Relaxed structures: Im-3m K(100) on Cmce Ba2PdF6(100)

5 cells of K(100) on 4 of Ba2PdF6(100), with [012] along [001]; the film is strained by +3.6% and +3.5% in the plane and −4.6% along its normal. The learned potential PET-MAD placed the film on the substrate, for up to three pairs of terminations. DFT then relaxed up to 6 Å on each side of the interface, with the rest of the substrate held and the rest of the film rigid, and the same atoms of each slab alone.

The strained slab of Im-3m K(100) alone (K25), relaxed in r2SCAN+rVV10:
25
Lattice="12.2795 0 0 0 12.2819 0 0 0 23.04" pbc="T T F"
K 9.247 0.113 6.5
K 4.312 2.545 6.502
K 11.69 4.968 6.527
K 6.755 7.449 6.514
K 1.877 9.917 6.526
K 7.983 3.768 9.039
K 3.065 6.219 9.048
K 10.443 8.678 9.021
K 5.536 11.134 9.03
K 0.63 1.304 9.057
K 9.208 0.083 11.486
K 4.296 2.539 11.486
K 11.664 4.995 11.486
K 6.752 7.452 11.486
K 1.84 9.908 11.486
K 0.613 1.316 14.012
K 7.981 3.773 14.012
K 3.069 6.229 14.012
K 10.437 8.686 14.012
K 5.525 11.142 14.012
K 9.209 0.084 16.54
K 4.297 2.541 16.54
K 11.665 4.997 16.54
K 6.753 7.453 16.54
K 1.841 9.91 16.54
